Relaxed structures from a DFT study of the reaction BH3(g) → BH2* + H* (dissociative adsorption) at the two atoms of one dimer (bare Si and bare Si) on clean Si0.5Ge0.5(001)-2×1

They can include metastable forms and reference structures, such as a clean host or a free molecule. Learned potentials proposed many of the starting structures, and made any amorphous part.

A slab (BGe55H35Si57), relaxed in r2SCAN+rVV10 with the first 64 atoms held:
148
Lattice="15.6879 0 0 0 15.6879 0 0 0 25" pbc="T T F"
H 1.961 0.828 6.032
H 5.883 0.79 6
H 9.805 0.828 6.032
H 13.727 0.79 6
H 1.961 3.094 6.032
H 5.883 3.132 6
H 9.805 3.094 6.032
H 13.727 3.132 6
H 1.961 4.75 6.032
H 5.883 4.75 6.032
H 9.805 4.712 6
H 13.727 4.712 6
H 1.961 7.016 6.032
H 5.883 7.016 6.032
H 9.805 7.054 6
H 13.727 7.054 6
H 1.961 8.634 6
H 5.883 8.634 6
H 9.805 8.634 6
H 13.727 8.672 6.032
H 13.727 10.938 6.032
H 1.961 10.976 6
H 5.883 10.976 6
H 9.805 10.976 6
H 1.961 12.594 6.032
H 5.883 12.594 6.032
H 9.805 12.556 6
H 13.727 12.594 6.032
H 1.961 14.86 6.032
H 5.883 14.86 6.032
H 9.805 14.898 6
H 13.727 14.86 6.032
Si 1.961 1.961 7
Ge 5.883 1.961 7
Si 9.805 1.961 7
Ge 13.727 1.961 7
Si 1.961 5.883 7
Si 5.883 5.883 7
Ge 9.805 5.883 7
Ge 13.727 5.883 7
Ge 1.961 9.805 7
Ge 5.883 9.805 7
Ge 9.805 9.805 7
Si 13.727 9.805 7
Si 1.961 13.727 7
Si 5.883 13.727 7
Ge 9.805 13.727 7
Si 13.727 13.727 7
Si 0 1.961 8.387
Ge 3.922 1.961 8.387
Si 7.844 1.961 8.387
Ge 11.766 1.961 8.387
Ge 0 5.883 8.387
Si 3.922 5.883 8.387
Ge 7.844 5.883 8.387
Ge 11.766 5.883 8.387
Ge 0 9.805 8.387
Si 3.922 9.805 8.387
Si 7.844 9.805 8.387
Si 11.766 9.805 8.387
Ge 0 13.727 8.387
Ge 3.922 13.727 8.387
Si 7.844 13.727 8.387
Si 11.766 13.727 8.387
Si 7.822 0 9.731
Si 3.975 3.945 9.73
Si 7.857 11.764 9.712
Si 11.799 11.767 9.716
Ge 3.908 -0.001 9.818
Si 15.628 0.03 9.756
Ge 7.828 3.891 9.772
Si 11.845 3.92 9.767
Ge 15.646 3.891 9.788
Ge 3.905 7.846 9.765
Si 15.654 7.845 9.77
Ge 7.82 7.873 9.793
Ge 11.768 7.877 9.794
Ge 3.96 11.738 9.776
Si 15.684 11.767 9.762
Ge 11.78 15.656 9.808
Si 1.955 11.744 11.038
Si 9.825 11.767 10.988
Si 1.88 0.031 11.064
Ge 2.023 3.887 11.059
Ge 9.865 3.868 11.061
Si 1.901 7.878 11.06
Si 9.787 7.887 11.112
Si 9.747 15.658 11.074
Si 13.741 0.006 11.233
Ge 5.868 3.921 11.247
Si 13.719 3.902 11.239
Ge 5.957 11.761 11.222
Ge 13.745 11.779 11.203
Ge 5.905 15.681 11.245
Ge 5.854 7.859 11.272
Ge 13.743 7.87 11.258
Si 9.794 13.683 12.349
Si 1.963 1.933 12.423
Si 9.798 1.905 12.409
Ge 1.956 5.904 12.42
Ge 9.85 5.877 12.408
Si 1.948 9.825 12.37
Si 9.832 9.868 12.361
Ge 1.946 13.723 12.383
Si 13.718 1.959 12.605
Si 13.771 13.754 12.621
Ge 5.839 1.957 12.727
Ge 5.872 5.885 12.73
Ge 13.754 5.855 12.702
Ge 5.876 9.826 12.737
Si 13.756 9.839 12.666
Ge 5.913 13.711 12.724
Ge 0.052 1.902 13.935
Ge 11.694 2.099 13.943
Si 0.109 9.747 13.89
Si 8.011 9.829 13.917
Si 3.746 9.907 13.932
Ge 11.677 9.944 13.918
Ge 11.697 13.597 13.87
Si 8.015 13.809 13.95
Ge 7.962 1.807 13.997
Si 3.759 2.036 13.97
Ge 11.675 5.772 14.037
Ge 7.97 5.948 14.023
Si 0.109 6.007 13.996
Si 3.814 13.572 13.96
Si 0.06 13.828 13.951
Ge 3.816 5.769 14.094
Si 0.964 3.959 14.72
Si 2.879 7.865 14.693
Si 0.955 11.796 14.652
Si 8.933 11.815 14.719
Ge 10.782 15.676 14.726
Ge 2.931 15.634 14.757
Ge 8.935 3.878 14.87
Si 10.972 7.885 14.908
Si 8.635 7.941 15.163
Si 0.64 7.91 15.334
Si 8.49 15.606 15.448
Si 11.242 3.898 15.53
Ge 3.244 11.742 15.507
Ge 0.531 15.67 15.546
Ge 3.241 3.834 15.596
Ge 11.224 11.793 15.574
H 11.134 7.955 16.511
B 9.763 7.978 16.851
H 9.767 9.037 17.409
H 9.744 6.958 17.477

A slab (BGe55H35Si57), relaxed in r2SCAN+rVV10 with the first 64 atoms held:
148
Lattice="15.6879 0 0 0 15.6879 0 0 0 25" pbc="T T F"
H 1.961 0.828 6.032
H 5.883 0.79 6
H 9.805 0.828 6.032
H 13.727 0.79 6
H 1.961 3.094 6.032
H 5.883 3.132 6
H 9.805 3.094 6.032
H 13.727 3.132 6
H 1.961 4.75 6.032
H 5.883 4.75 6.032
H 9.805 4.712 6
H 13.727 4.712 6
H 1.961 7.016 6.032
H 5.883 7.016 6.032
H 9.805 7.054 6
H 13.727 7.054 6
H 1.961 8.634 6
H 5.883 8.634 6
H 9.805 8.634 6
H 13.727 8.672 6.032
H 13.727 10.938 6.032
H 1.961 10.976 6
H 5.883 10.976 6
H 9.805 10.976 6
H 1.961 12.594 6.032
H 5.883 12.594 6.032
H 9.805 12.556 6
H 13.727 12.594 6.032
H 1.961 14.86 6.032
H 5.883 14.86 6.032
H 9.805 14.898 6
H 13.727 14.86 6.032
Si 1.961 1.961 7
Ge 5.883 1.961 7
Si 9.805 1.961 7
Ge 13.727 1.961 7
Si 1.961 5.883 7
Si 5.883 5.883 7
Ge 9.805 5.883 7
Ge 13.727 5.883 7
Ge 1.961 9.805 7
Ge 5.883 9.805 7
Ge 9.805 9.805 7
Si 13.727 9.805 7
Si 1.961 13.727 7
Si 5.883 13.727 7
Ge 9.805 13.727 7
Si 13.727 13.727 7
Si 0 1.961 8.387
Ge 3.922 1.961 8.387
Si 7.844 1.961 8.387
Ge 11.766 1.961 8.387
Ge 0 5.883 8.387
Si 3.922 5.883 8.387
Ge 7.844 5.883 8.387
Ge 11.766 5.883 8.387
Ge 0 9.805 8.387
Si 3.922 9.805 8.387
Si 7.844 9.805 8.387
Si 11.766 9.805 8.387
Ge 0 13.727 8.387
Ge 3.922 13.727 8.387
Si 7.844 13.727 8.387
Si 11.766 13.727 8.387
Si 7.822 0 9.731
Si 3.972 3.945 9.728
Si 7.857 11.765 9.712
Si 11.798 11.768 9.717
Ge 3.91 -0.001 9.82
Si 15.63 0.03 9.755
Ge 7.827 3.891 9.773
Si 11.842 3.92 9.768
Ge 15.643 3.892 9.787
Ge 3.904 7.846 9.767
Si 15.654 7.844 9.769
Ge 7.825 7.872 9.793
Ge 11.773 7.877 9.793
Ge 3.957 11.739 9.774
Si 15.682 11.767 9.762
Ge 11.78 15.655 9.808
Si 1.953 11.742 11.037
Si 9.823 11.768 10.99
Si 1.881 0.028 11.065
Ge 2.021 3.885 11.058
Ge 9.862 3.87 11.066
Si 1.901 7.874 11.063
Si 9.793 7.886 11.112
Si 9.746 15.657 11.073
Si 13.742 0.006 11.231
Ge 5.865 3.917 11.243
Si 13.717 3.907 11.24
Ge 5.954 11.766 11.218
Ge 13.743 11.777 11.205
Ge 5.907 15.682 11.248
Ge 5.858 7.858 11.271
Ge 13.747 7.872 11.26
Si 1.964 1.932 12.422
Si 9.8 1.902 12.408
Ge 1.951 5.899 12.423
Ge 9.866 5.881 12.413
Si 1.946 9.823 12.37
Si 9.851 9.866 12.36
Ge 1.946 13.719 12.384
Si 9.795 13.684 12.351
Si 13.723 1.961 12.599
Si 13.773 13.756 12.618
Ge 5.84 1.958 12.732
Ge 5.86 5.882 12.725
Ge 13.747 5.858 12.706
Ge 5.864 9.829 12.73
Si 13.749 9.84 12.671
Ge 5.915 13.711 12.728
Ge 0.055 1.909 13.933
Ge 11.701 2.096 13.937
Si 0.107 9.751 13.888
Si 3.741 9.91 13.934
Si 8.005 9.876 13.898
Ge 11.676 9.901 13.931
Ge 11.7 13.602 13.868
Ge 7.966 1.803 14
Si 3.758 2.038 13.972
Ge 7.961 5.903 14.019
Si 0.101 6.015 14
Si 3.812 13.571 13.961
Si 0.06 13.832 13.953
Si 8.018 13.814 13.957
Ge 3.81 5.766 14.097
Ge 11.675 5.826 14.05
Si 0.957 3.968 14.725
Si 2.874 7.866 14.689
Si 0.952 11.8 14.655
Si 8.97 11.834 14.718
Ge 10.787 15.678 14.727
Ge 2.929 15.634 14.756
Ge 8.976 3.859 14.865
Si 8.842 7.933 14.912
Si 11.164 7.897 15.15
Si 0.639 7.916 15.338
Si 11.276 3.913 15.504
Ge 3.242 11.745 15.512
Si 8.494 15.608 15.455
Ge 0.531 15.676 15.544
Ge 3.236 3.833 15.602
Ge 11.253 11.784 15.557
H 8.625 7.989 16.502
B 10.015 7.974 16.837
H 10.013 9.027 17.409
H 9.982 6.949 17.457
